Relaxed crystal structures

Ca2Cu2Te3 (P-3m1), relaxed in r2SCAN:
{"group": "P-3m1", "cell": {"a": 4.403, "c": 11.154}, "sites": [["Ca", "2d", "1/3", "2/3", 0.1682], ["Cu", "2c", 0, 0, 0.3688], ["Te", "1a", 0, 0, 0], ["Te", "2d", "1/3", "2/3", 0.6536]]}

Ca2Cu2Te3 (R-3m), relaxed in r2SCAN:
{"group": "R-3m", "cell": {"a": 4.397, "c": 32.849}, "sites": [["Ca", "6c", 0, 0, 0.3904], ["Cu", "6c", 0, 0, 0.1376], ["Te", "3a", 0, 0, 0], ["Te", "6c", 0, 0, 0.2188]]}

Ca2Cu2Te3 (P-3m1), relaxed in r2SCAN:
{"group": "P-3m1", "cell": {"a": 4.379, "c": 123.933}, "sites": [["Te", "1a", 0, 0, 0], ["Ca", "2d", "1/3", "2/3", 0.0152], ["Te", "2d", "2/3", "1/3", 0.0304], ["Ca", "2c", 0, 0, 0.0456], ["Te", "2d", "1/3", "2/3", 0.0608], ["Ca", "2d", "2/3", "1/3", 0.076], ["Te", "2c", 0, 0, 0.0912], ["Ca", "2d", "1/3", "2/3", 0.1064], ["Te", "2d", "2/3", "1/3", 0.1216], ["Ca", "2c", 0, 0, 0.1368], ["Te", "2d", "1/3", "2/3", 0.152], ["Ca", "2d", "2/3", "1/3", 0.1672], ["Te", "2c", 0, 0, 0.1824], ["Ca", "2d", "1/3", "2/3", 0.1976], ["Te", "2d", "2/3", "1/3", 0.2128], ["Ca", "2c", 0, 0, 0.228], ["Te", "2d", "1/3", "2/3", 0.2432], ["Ca", "2d", "2/3", "1/3", 0.2584], ["Te", "2c", 0, 0, 0.2736], ["Ca", "2d", "1/3", "2/3", 0.2888], ["Te", "2d", "2/3", "1/3", 0.304], ["Ca", "2c", 0, 0, 0.3192], ["Te", "2d", "1/3", "2/3", 0.335], ["Cu", "2d", "2/3", "1/3", 0.3384], ["Te", "2d", "2/3", "1/3", 0.3617], ["Cu", "2d", "1/3", "2/3", 0.3681], ["Cu", "2c", 0, 0, 0.3735], ["Cu", "2d", "2/3", "1/3", 0.383], ["Cu", "2d", "1/3", "2/3", 0.3886], ["Te", "2c", 0, 0, 0.3947], ["Te", "2d", "1/3", "2/3", 0.4232], ["Cu", "2c", 0, 0, 0.4294], ["Cu", "2d", "2/3", "1/3", 0.4351], ["Cu", "2d", "1/3", "2/3", 0.4442], ["Cu", "2c", 0, 0, 0.45], ["Te", "2d", "2/3", "1/3", 0.4561], ["Te", "2d", "1/3", "2/3", 0.4835], ["Cu", "2c", 0, 0, 0.4897], ["Cu", "2d", "2/3", "1/3", 0.4955]]}

Ca2Cu2Te3 (C2/m), relaxed in r2SCAN:
{"group": "C2/m", "cell": {"a": 7.682, "b": 4.351, "c": 123.297, "beta": 89.03}, "sites": [["Te", "2a", 0, 0, 0], ["Ca", "4i", 0.3277, 0, 0.0152], ["Te", "4i", 0.6554, 0, 0.0305], ["Ca", "4i", 0.9831, 0, 0.0457], ["Te", "4i", 0.3108, 0, 0.061], ["Ca", "4i", 0.6385, 0, 0.0762], ["Te", "4i", 0.9662, 0, 0.0915], ["Ca", "4i", 0.2939, 0, 0.1067], ["Te", "4i", 0.6216, 0, 0.122], ["Ca", "4i", 0.9493, 0, 0.1372], ["Te", "4i", 0.277, 0, 0.1525], ["Ca", "4i", 0.6047, 0, 0.1677], ["Te", "4i", 0.9324, 0, 0.1829], ["Ca", "4i", 0.2602, 0, 0.1982], ["Te", "4i", 0.5879, 0, 0.2134], ["Ca", "4i", 0.9156, 0, 0.2287], ["Te", "4i", 0.2433, 0, 0.2439], ["Ca", "4i", 0.571, 0, 0.2592], ["Te", "4i", 0.8987, 0, 0.2744], ["Ca", "4i", 0.2264, 0, 0.2897], ["Te", "4i", 0.5541, 0, 0.3049], ["Ca", "4i", 0.8816, 0, 0.3201], ["Te", "4i", 0.2096, 0, 0.336], ["Cu", "4i", 0.5389, 0, 0.3398], ["Te", "4i", 0.5169, 0, 0.3626], ["Cu", "4i", 0.1894, 0, 0.3692], ["Cu", "4i", 0.8689, 0, 0.3738], ["Cu", "4i", 0.5889, 0, 0.384], ["Cu", "4i", 0.2672, 0, 0.3889], ["Te", "4i", 0.9387, 0, 0.3951], ["Te", "4i", 0.2382, 0, 0.4235], ["Cu", "4i", 0.91, 0, 0.4298], ["Cu", "4i", 0.589, 0, 0.435], ["Cu", "4i", 0.2991, 0, 0.4445], ["Cu", "4i", 0.9782, 0, 0.4498], ["Te", "4i", 0.6501, 0, 0.4561], ["Te", "4i", 0.2948, 0, 0.4837], ["Cu", "4i", 0.9664, 0, 0.49], ["Cu", "4i", 0.6451, 0, 0.4953]]}

Ca2Cu2Te3 (Pnma), relaxed in r2SCAN:
{"group": "Pnma", "cell": {"a": 7.376, "b": 4.358, "c": 22.972}, "sites": [["Te", "4c", 0.2323, 0.75, 0.9772], ["Te", "4c", 0.269, 0.25, 0.1406], ["Te", "4c", 0.2986, 0.75, 0.3135], ["Ca", "4c", 0.0399, 0.25, 0.2562], ["Ca", "4c", 0.0115, 0.75, 0.4179], ["Cu", "4c", 0.8684, 0.75, 0.9651], ["Cu", "4c", 0.9133, 0.25, 0.1253]]}

Ca2Cu2Te3 (C2/m), no spin, relaxed in r2SCAN:
{"group": "C2/m", "cell": {"a": 7.647, "b": 4.394, "c": 122.747, "beta": 91.19}, "sites": [["Ca", "4i", 0.0142, 0, 0.0459], ["Ca", "4i", 0.0425, 0, 0.1376], ["Ca", "4i", 0.0709, 0, 0.2293], ["Ca", "4i", 0.0993, 0, 0.321], ["Ca", "4i", 0.253, 0, 0.7402], ["Ca", "4i", 0.2814, 0, 0.8319], ["Ca", "4i", 0.3097, 0, 0.9236], ["Ca", "4i", 0.3381, 0, 0.0153], ["Ca", "4i", 0.3664, 0, 0.107], ["Ca", "4i", 0.3947, 0, 0.1987], ["Ca", "4i", 0.4231, 0, 0.2904], ["Cu", "4i", 0.002, 0, 0.55], ["Cu", "4i", 0.0458, 0, 0.49], ["Cu", "4i", 0.0898, 0, 0.43], ["Cu", "4i", 0.1431, 0, 0.374], ["Cu", "4i", 0.2282, 0, 0.6592], ["Cu", "4i", 0.2409, 0, 0.5652], ["Cu", "4i", 0.2851, 0, 0.5052], ["Cu", "4i", 0.2943, 0, 0.6151], ["Cu", "4i", 0.3289, 0, 0.4452], ["Cu", "4i", 0.3752, 0, 0.3894], ["Cu", "4i", 0.4743, 0, 0.3696], ["Te", "2a", 0, 0, 0], ["Te", "4i", 0.0283, 0, 0.0917], ["Te", "4i", 0.0433, 0, 0.3954], ["Te", "4i", 0.0567, 0, 0.1834], ["Te", "4i", 0.085, 0, 0.2751], ["Te", "4i", 0.1931, 0, 0.6367], ["Te", "4i", 0.2388, 0, 0.6943], ["Te", "4i", 0.2672, 0, 0.786], ["Te", "4i", 0.2955, 0, 0.8777], ["Te", "4i", 0.3239, 0, 0.9694], ["Te", "4i", 0.3337, 0, 0.5439], ["Te", "4i", 0.3522, 0, 0.0611], ["Te", "4i", 0.3777, 0, 0.4839], ["Te", "4i", 0.3806, 0, 0.1528], ["Te", "4i", 0.4089, 0, 0.2446], ["Te", "4i", 0.4216, 0, 0.424], ["Te", "4i", 0.4375, 0, 0.3368]]}

Ca2Cu2Te3 (R-3m), relaxed in HSE06:
{"group": "R-3m", "cell": {"a": 4.424, "c": 32.887}, "sites": [["Ca", "6c", 0, 0, 0.3902], ["Cu", "6c", 0, 0, 0.138], ["Te", "3a", 0, 0, 0], ["Te", "6c", 0, 0, 0.2196]]}

Ca2Cu2Te3 (C2/m), relaxed in r2SCAN:
{"group": "C2/m", "cell": {"a": 96.181, "b": 4.441, "c": 9.038, "beta": 91.27}, "sites": [["Te", "4i", 0.4988, 0, 0.25], ["Cu", "4i", 0.9919, 0, 0.1106], ["Cu", "4i", 0.5151, 0, 0.0179], ["Te", "4i", 0.0327, 0, 0.4333], ["Te", "4i", 0.0347, 0, 0.9374], ["Cu", "4i", 0.5257, 0, 0.2933], ["Cu", "4i", 0.5415, 0, 0.0691], ["Cu", "4i", 0.0492, 0, 0.2053], ["Cu", "4i", 0.0181, 0, 0.1687], ["Te", "4i", 0.5655, 0, 0.6307], ["Te", "4i", 0.5677, 0, 0.124], ["Cu", "4i", 0.0597, 0, 0.4734], ["Cu", "4i", 0.0755, 0, 0.2445], ["Cu", "4i", 0.552, 0, 0.3618], ["Cu", "4i", 0.0785, 0, 0.6685], ["Ca", "4i", 0.6005, 0, 0.1006], ["Ca", "4i", 0.6002, 0, 0.5986], ["Te", "4i", 0.1008, 0, 0.3503], ["Te", "4i", 0.0998, 0, 0.8481], ["Te", "4i", 0.6336, 0, 0.097], ["Te", "4i", 0.6336, 0, 0.5975], ["Ca", "4i", 0.1339, 0, 0.3475], ["Ca", "4i", 0.1334, 0, 0.846], ["Ca", "4i", 0.6669, 0, 0.1052], ["Ca", "4i", 0.6669, 0, 0.6059], ["Te", "4i", 0.1669, 0, 0.3554], ["Te", "4i", 0.1668, 0, 0.8556], ["Te", "4i", 0.7001, 0, 0.1133], ["Te", "4i", 0.7001, 0, 0.6133], ["Ca", "4i", 0.2002, 0, 0.3633], ["Ca", "4i", 0.2001, 0, 0.8633], ["Ca", "4i", 0.7334, 0, 0.121], ["Ca", "4i", 0.7334, 0, 0.6212], ["Te", "4i", 0.2334, 0, 0.3711], ["Te", "4i", 0.2334, 0, 0.8711]]}

Ca2Cu2Te3 (P-1), relaxed in r2SCAN:
{"group": "P-1", "cell": {"a": 4.438, "b": 7.881, "c": 32.767, "alpha": 84.07, "beta": 86.34, "gamma": 89.93}, "sites": [["Ca", "2i", 0.1067, 0.4767, 0.2842], ["Ca", "2i", 0.1679, 0.1823, 0.1707], ["Ca", "2i", 0.2228, 0.8944, 0.0569], ["Ca", "2i", 0.2765, 0.6069, 0.9434], ["Ca", "2i", 0.3287, 0.3196, 0.83], ["Ca", "2i", 0.3732, 0.0376, 0.7165], ["Cu", "2i", 0.0116, 0.787, 0.3693], ["Cu", "2i", 0.069, 0.8437, 0.5097], ["Cu", "2i", 0.109, 0.9824, 0.4285], ["Cu", "2i", 0.3815, 0.9508, 0.6135], ["Cu", "2i", 0.409, 0.0943, 0.5302], ["Cu", "2i", 0.4844, 0.7323, 0.4095], ["Te", "2i", 0.03, 0.3407, 0.5506], ["Te", "2i", 0.1141, 0.1093, 0.3419], ["Te", "2i", 0.1468, 0.8256, 0.2258], ["Te", "2i", 0.197, 0.5367, 0.1135], ["Te", "2i", 0.2503, 0.2498, 0.9998], ["Te", "2i", 0.3043, 0.9616, 0.8863], ["Te", "2i", 0.3615, 0.6755, 0.7714], ["Te", "2i", 0.4247, 0.3832, 0.6611], ["Te", "2i", 0.467, 0.2254, 0.4472]]}

Ca2Cu2Te3 (P-1), no spin, relaxed in r2SCAN:
{"group": "P-1", "cell": {"a": 4.452, "b": 7.879, "c": 54.036, "alpha": 89.53, "beta": 87.8, "gamma": 89.96}, "sites": [["Cu", "2i", 0.0156, 0.5951, 0.3587], ["Cu", "2i", 0.6296, 0.8642, 0.3701], ["Cu", "2i", 0.4961, 0.5535, 0.3826], ["Cu", "2i", 0.1293, 0.8117, 0.3948], ["Cu", "2i", 0.6207, 0.7508, 0.4187], ["Cu", "2i", 0.959, 0.0092, 0.4327], ["Cu", "2i", 0.1045, 0.7029, 0.4425], ["Cu", "2i", 0.4475, 0.9624, 0.4568], ["Cu", "2i", 0.9351, 0.8942, 0.4807], ["Cu", "2i", 0.5753, 0.1532, 0.4953], ["Te", "2i", 0.1154, 0.9076, 0.3431], ["Te", "2i", 0.578, 0.4118, 0.3401], ["Te", "2i", 0.9897, 0.4945, 0.4064], ["Te", "2i", 0.4844, 0.0633, 0.407], ["Te", "2i", 0.0703, 0.2104, 0.4699], ["Te", "2i", 0.5743, 0.645, 0.4679], ["Ca", "2i", 0.0982, 0.251, 0.3075], ["Ca", "2i", 0.6167, 0.738, 0.3075], ["Te", "2i", 0.1259, 0.5786, 0.2727], ["Te", "2i", 0.6187, 0.0773, 0.2742], ["Ca", "2i", 0.1369, 0.9126, 0.2394], ["Ca", "2i", 0.6399, 0.4113, 0.2391], ["Te", "2i", 0.1548, 0.2454, 0.2051], ["Te", "2i", 0.6537, 0.7467, 0.2051], ["Ca", "2i", 0.1699, 0.5804, 0.1709], ["Ca", "2i", 0.6705, 0.0795, 0.1708], ["Te", "2i", 0.1863, 0.9139, 0.1367], ["Te", "2i", 0.686, 0.4141, 0.1368], ["Ca", "2i", 0.2021, 0.2481, 0.1025], ["Ca", "2i", 0.7022, 0.7479, 0.1025], ["Te", "2i", 0.2181, 0.5819, 0.0683], ["Te", "2i", 0.718, 0.082, 0.0684], ["Ca", "2i", 0.234, 0.9161, 0.0342], ["Ca", "2i", 0.734, 0.4159, 0.0342], ["Te", "2i", 0.25, 0.25, 0]]}
